Relaxed surfaces of Mn2Co2GeSi (P21/m)

Miller indices refer to the conventional cell with roughly a = 5.8 Å, b = 3.8 Å, c = 6.9 Å, beta = 90.4°. A slab's termination, or an adsorbate's site, needn't be the most stable one. Unless it was free, the lattice is the bulk crystal's, which may come from another functional.

A (101) slab (8 Co, 4 Ge, 8 Mn and 4 Si atoms, net moment 32.4 μB), relaxed in RPBE:
24
Lattice="3.7431 0 0 0 9.1037 0 0 0 22.0652" pbc="T T F"
Ge 0.936 0.523 6.991
Mn 2.807 2.32 7.436
Mn 0.936 7.114 7.633
Co 2.807 5.088 7.874
Si 0.936 3.893 8.17
Co 2.807 8.97 8.318
Co 0.936 1.765 9.127
Si 2.807 6.889 9.284
Co 0.936 5.653 9.755
Mn 2.807 3.658 10.002
Mn 0.936 8.317 10.325
Ge 2.807 1.071 10.365
Ge 0.936 4.307 11.7
Mn 2.807 6.164 11.74
Mn 0.936 1.719 12.063
Co 2.807 8.828 12.31
Si 0.936 7.592 12.781
Co 2.807 3.612 12.938
Co 0.936 5.511 13.747
Si 2.807 1.484 13.895
Co 0.936 0.289 14.191
Mn 2.807 7.367 14.432
Mn 0.936 3.057 14.63
Ge 2.807 4.855 15.074

A (101) slab with C added as an adsorbate (1 C, 16 Co, 8 Ge, 16 Mn and 8 Si atoms, net moment 62.9 μB), relaxed in RPBE with the first 24 atoms held:
49
Lattice="7.4863 0 0 0 9.1037 0 0 0 22.0652" pbc="T T F"
Ge 0.936 0.523 5.741
Ge 4.679 0.523 5.741
Mn 2.807 2.32 6.186
Mn 6.55 2.32 6.186
Mn 0.936 7.114 6.383
Mn 4.679 7.114 6.383
Co 2.807 5.088 6.624
Co 6.55 5.088 6.624
Si 0.936 3.893 6.92
Si 4.679 3.893 6.92
Co 2.807 8.97 7.068
Co 6.55 8.97 7.068
Co 0.936 1.765 7.877
Co 4.679 1.765 7.877
Si 2.807 6.889 8.034
Si 6.55 6.889 8.034
Co 0.936 5.653 8.505
Co 4.679 5.653 8.505
Mn 2.807 3.658 8.752
Mn 6.55 3.658 8.752
Ge 2.807 1.071 9.115
Ge 6.55 1.071 9.115
Mn 0.936 8.317 9.075
Mn 4.679 8.317 9.075
Ge 4.679 4.291 10.465
Ge 0.936 4.367 10.495
Mn 2.847 6.171 10.477
Mn 6.511 6.171 10.477
Mn 4.679 1.71 10.812
Mn 0.936 1.751 10.814
Co 2.803 8.842 11.068
Co 6.554 8.842 11.068
Si 0.936 7.575 11.379
Si 4.679 7.594 11.517
Co 2.786 3.638 11.73
Co 6.571 3.638 11.73
Co 4.679 5.51 12.504
Si 2.781 1.467 12.658
Si 6.577 1.467 12.658
Co 0.936 5.652 12.666
Co 4.679 0.296 12.936
Co 0.936 0.167 12.954
Mn 2.882 7.358 13.229
Mn 6.476 7.358 13.229
Mn 4.679 3.001 13.344
Mn 0.936 3.075 13.404
C 0.936 7.465 13.442
Ge 2.874 4.811 13.878
Ge 6.484 4.811 13.878

A (101) slab with O added as an adsorbate (16 Co, 8 Ge, 16 Mn, 1 O and 8 Si atoms, net moment 63.4 μB), relaxed in RPBE with the first 24 atoms held:
49
Lattice="7.4863 0 0 0 9.1037 0 0 0 22.0652" pbc="T T F"
Ge 0.936 0.523 5.741
Ge 4.679 0.523 5.741
Mn 2.807 2.32 6.186
Mn 6.55 2.32 6.186
Mn 0.936 7.114 6.383
Mn 4.679 7.114 6.383
Co 2.807 5.088 6.624
Co 6.55 5.088 6.624
Si 0.936 3.893 6.92
Si 4.679 3.893 6.92
Co 2.807 8.97 7.068
Co 6.55 8.97 7.068
Co 0.936 1.765 7.877
Co 4.679 1.765 7.877
Si 2.807 6.889 8.034
Si 6.55 6.889 8.034
Co 0.936 5.653 8.505
Co 4.679 5.653 8.505
Mn 2.807 3.658 8.752
Mn 6.55 3.658 8.752
Ge 2.807 1.071 9.115
Ge 6.55 1.071 9.115
Mn 0.936 8.317 9.075
Mn 4.679 8.317 9.075
Ge 0.936 4.301 10.417
Ge 4.679 4.316 10.451
Mn 2.853 6.182 10.508
Mn 6.505 6.182 10.508
Mn 0.936 1.719 10.8
Mn 4.679 1.728 10.802
Co 2.821 8.83 11.092
Co 6.537 8.83 11.092
Si 0.936 7.587 11.364
Co 2.806 3.635 11.673
Co 6.552 3.635 11.673
Si 4.679 7.6 11.717
Co 0.936 5.515 12.423
Co 4.679 5.508 12.527
Si 2.795 1.526 12.61
Si 6.563 1.526 12.61
Co 4.679 0.383 12.945
Co 0.936 0.305 12.968
Mn 2.513 7.362 13.317
Mn 6.845 7.362 13.317
Mn 0.936 3.068 13.363
Mn 4.679 3.054 13.374
Ge 2.803 4.853 13.799
Ge 6.554 4.853 13.799
O 0.936 8.021 14.244

A (101) slab with O added as an adsorbate (16 Co, 8 Ge, 16 Mn, 1 O and 8 Si atoms, net moment 63.3 μB), relaxed in RPBE with the first 24 atoms held:
49
Lattice="7.4863 0 0 0 9.1037 0 0 0 22.0652" pbc="T T F"
Ge 0.936 0.523 5.741
Ge 4.679 0.523 5.741
Mn 2.807 2.32 6.186
Mn 6.55 2.32 6.186
Mn 0.936 7.114 6.383
Mn 4.679 7.114 6.383
Co 2.807 5.088 6.624
Co 6.55 5.088 6.624
Si 0.936 3.893 6.92
Si 4.679 3.893 6.92
Co 2.807 8.97 7.068
Co 6.55 8.97 7.068
Co 0.936 1.765 7.877
Co 4.679 1.765 7.877
Si 2.807 6.889 8.034
Si 6.55 6.889 8.034
Co 0.936 5.653 8.505
Co 4.679 5.653 8.505
Mn 2.807 3.658 8.752
Mn 6.55 3.658 8.752
Ge 2.807 1.071 9.115
Ge 6.55 1.071 9.115
Mn 0.936 8.317 9.075
Mn 4.679 8.317 9.075
Ge 0.91 4.311 10.454
Ge 4.705 4.311 10.454
Mn 2.807 6.171 10.489
Mn 6.55 6.175 10.491
Mn 0.842 1.715 10.823
Mn 4.773 1.715 10.823
Co 2.807 8.824 11.017
Co 6.55 8.846 11.127
Si 0.936 7.592 11.516
Si 4.679 7.592 11.516
Co 6.55 3.559 11.737
Co 2.807 3.72 11.674
Si 2.807 1.622 12.408
Co 0.93 5.527 12.5
Co 4.684 5.527 12.5
Si 6.55 1.356 12.802
Co 1.121 0.248 13.019
Co 4.494 0.248 13.019
Mn 2.807 7.349 13.112
Mn 6.55 7.373 13.192
Mn 0.927 3.053 13.369
Mn 4.688 3.053 13.369
Ge 6.55 4.869 13.84
Ge 2.807 4.885 13.853
O 2.807 8.858 14.1

A (101) slab (16 Co, 8 Ge, 16 Mn and 8 Si atoms, net moment 64.8 μB), relaxed in RPBE with the first 24 atoms held:
48
Lattice="7.4863 0 0 0 9.1037 0 0 0 22.0652" pbc="T T F"
Ge 0.936 0.523 5.741
Ge 4.679 0.523 5.741
Mn 2.807 2.32 6.186
Mn 6.55 2.32 6.186
Mn 0.936 7.114 6.383
Mn 4.679 7.114 6.383
Co 2.807 5.088 6.624
Co 6.55 5.088 6.624
Si 0.936 3.893 6.92
Si 4.679 3.893 6.92
Co 2.807 8.97 7.068
Co 6.55 8.97 7.068
Co 0.936 1.765 7.877
Co 4.679 1.765 7.877
Si 2.807 6.889 8.034
Si 6.55 6.889 8.034
Co 0.936 5.653 8.505
Co 4.679 5.653 8.505
Mn 2.807 3.658 8.752
Mn 6.55 3.658 8.752
Ge 2.807 1.071 9.115
Ge 6.55 1.071 9.115
Mn 0.936 8.317 9.075
Mn 4.679 8.317 9.075
Ge 0.936 4.308 10.453
Ge 4.679 4.311 10.452
Mn 2.807 6.168 10.49
Mn 6.551 6.168 10.49
Mn 0.936 1.717 10.816
Mn 4.679 1.719 10.815
Co 2.807 8.83 11.061
Co 6.551 8.83 11.061
Si 0.936 7.593 11.533
Si 4.679 7.594 11.534
Co 2.808 3.614 11.691
Co 6.549 3.614 11.691
Co 0.936 5.513 12.501
Co 4.679 5.514 12.5
Si 2.808 1.485 12.649
Si 6.55 1.485 12.649
Co 0.936 0.29 12.944
Co 4.679 0.29 12.945
Mn 2.807 7.374 13.185
Mn 6.551 7.374 13.185
Mn 0.936 3.055 13.381
Mn 4.679 3.055 13.383
Ge 2.808 4.857 13.82
Ge 6.55 4.857 13.82
